Relaxed structures: Al0.6875Ga0.3125As/Ge on AlAs0.75P0.25(110)

Each layer is strained to the substrate's lattice, and an alloy is one quasirandom cell.

Bulk Al0.6875Ga0.3125As, strained in its (110) plane (11 Al, 16 As and 5 Ga atoms), relaxed in r2SCAN+rVV10:
32
Lattice="7.9408 0 0 0 11.23 0 0 0 8.0473" pbc="T T T"
Al 0.001 0.001 1.004
Al 3.97 0.002 1.004
As 1.984 4.206 1.006
As 5.957 4.204 1.005
Al 3.973 5.618 1.008
Al 7.939 5.623 1.007
As 1.986 9.82 1.007
As 5.955 9.822 1.006
As 0 1.398 3.017
As 3.97 1.395 3.017
Al 1.987 2.813 3.02
Al 5.954 2.812 3.019
As 0.002 7.011 3.017
As 3.968 7.015 3.017
Al 1.982 8.429 3.018
Ga 5.957 8.427 3.019
Ga 0 0.001 5.032
Al 3.969 0.009 5.032
As 1.983 4.208 5.03
As 5.958 4.206 5.03
Ga 3.972 5.625 5.03
Al 7.939 5.626 5.029
As 1.988 9.821 5.028
As 5.952 9.823 5.029
As 0 1.4 7.042
As 3.971 1.397 7.043
Al 1.987 2.813 7.04
Al 5.954 2.813 7.04
As 0 7.011 7.041
As 3.971 7.014 7.043
Ga 1.984 8.43 7.038
Ga 5.958 8.429 7.039

A superlattice of the two layers (22 Al, 32 As, 10 Ga and 64 Ge atoms), relaxed in r2SCAN:
128
Lattice="7.9408 0 0 0 11.23 0 0 0 32.1291" pbc="T T T"
As 5.957 4.148 1.029
As 1.984 4.151 1.031
Al 3.972 5.575 1.011
Al 7.939 5.577 1.008
As 1.986 9.765 1.03
As 5.955 9.768 1.032
Al 0.002 11.19 1.014
Al 3.969 11.191 1.01
As 0 1.316 3.048
As 3.97 1.313 3.047
Al 1.987 2.723 3.028
Al 5.954 2.723 3.028
As 0.003 6.927 3.046
As 3.967 6.93 3.047
Al 1.982 8.339 3.03
Ga 5.956 8.337 3.032
As 1.983 4.131 5.03
As 5.957 4.129 5.03
As 1.988 9.745 5.031
As 5.952 9.746 5.034
Ga 3.971 5.548 5.054
Al 7.939 5.546 5.051
Ga 0 11.154 5.054
Al 3.968 11.16 5.053
Al 1.987 2.737 7.039
Al 5.954 2.737 7.038
Ga 1.984 8.354 7.043
Ga 5.957 8.353 7.044
As -0.001 1.326 7.056
As 3.971 1.324 7.055
As 0 6.936 7.057
As 3.971 6.939 7.06
As 1.983 4.131 9.045
As 5.957 4.129 9.044
As 5.955 9.75 9.049
Al 3.972 5.54 9.063
Al 7.939 5.545 9.063
As 1.986 9.746 9.052
Al 0.001 11.155 9.058
Al 3.969 11.157 9.058
Al 1.986 2.733 11.05
Al 5.954 2.732 11.05
As 0 1.321 11.068
As 3.97 1.32 11.068
As 0.001 6.935 11.071
As 3.968 6.938 11.069
Al 1.982 8.348 11.054
Ga 5.956 8.349 11.055
As 1.982 4.126 13.049
As 5.958 4.124 13.05
Ga 3.972 5.539 13.079
Al 7.939 5.538 13.076
As 1.988 9.733 13.055
As 5.951 9.735 13.058
Ga 0 11.135 13.072
Al 3.968 11.143 13.069
As 0 1.349 15.058
As 3.971 1.345 15.061
Al 1.988 2.772 15.081
Al 5.953 2.772 15.083
As 0 6.967 15.068
As 3.97 6.973 15.067
Ga 1.983 8.402 15.111
Ga 5.959 8.401 15.11
Ge 0 0.025 17.127
Ge 3.97 0.024 17.133
Ge 1.984 4.233 17.054
Ge 5.957 4.233 17.054
Ge 0 5.642 17.134
Ge 3.97 5.64 17.129
Ge 1.985 9.847 17.064
Ge 5.956 9.848 17.062
Ge 0 1.496 19.087
Ge 3.971 1.496 19.089
Ge 1.985 2.909 19.099
Ge 5.956 2.909 19.1
Ge 0 7.108 19.088
Ge 3.97 7.107 19.086
Ge 1.985 8.517 19.105
Ge 5.956 8.517 19.104
Ge 0 0.087 21.09
Ge 3.971 0.087 21.091
Ge 1.985 4.288 21.109
Ge 5.956 4.289 21.109
Ge 0 5.7 21.091
Ge 3.971 5.7 21.09
Ge 1.985 9.906 21.109
Ge 5.956 9.906 21.109
Ge 0 1.482 23.097
Ge 3.971 1.483 23.098
Ge 1.985 2.894 23.113
Ge 5.956 2.894 23.113
Ge 0 7.097 23.097
Ge 3.971 7.097 23.097
Ge 1.985 8.509 23.112
Ge 5.956 8.509 23.112
Ge 0 0.087 25.103
Ge 3.971 0.087 25.103
Ge 1.985 4.291 25.118
Ge 5.956 4.291 25.118
Ge 0 5.702 25.103
Ge 3.971 5.702 25.103
Ge 1.985 9.905 25.117
Ge 5.956 9.905 25.118
Ge 0 1.484 27.107
Ge 3.971 1.484 27.106
Ge 1.985 2.896 27.126
Ge 5.956 2.896 27.125
Ge 0 7.099 27.106
Ge 3.971 7.099 27.107
Ge 1.985 8.511 27.125
Ge 5.956 8.511 27.126
Ge 0 0.103 29.116
Ge 3.971 0.103 29.114
Ge 1.985 4.306 29.128
Ge 5.956 4.306 29.127
Ge 0 5.718 29.115
Ge 3.971 5.718 29.116
Ge 1.986 9.921 29.127
Ge 5.956 9.921 29.129
Ge 1.986 2.83 31.08
Ge 5.956 2.831 31.078
Ge 1.985 8.446 31.079
Ge 5.956 8.447 31.084
Ge -0.001 1.422 31.166
Ge 3.972 1.422 31.163
Ge 0 7.038 31.163
Ge 3.971 7.039 31.166
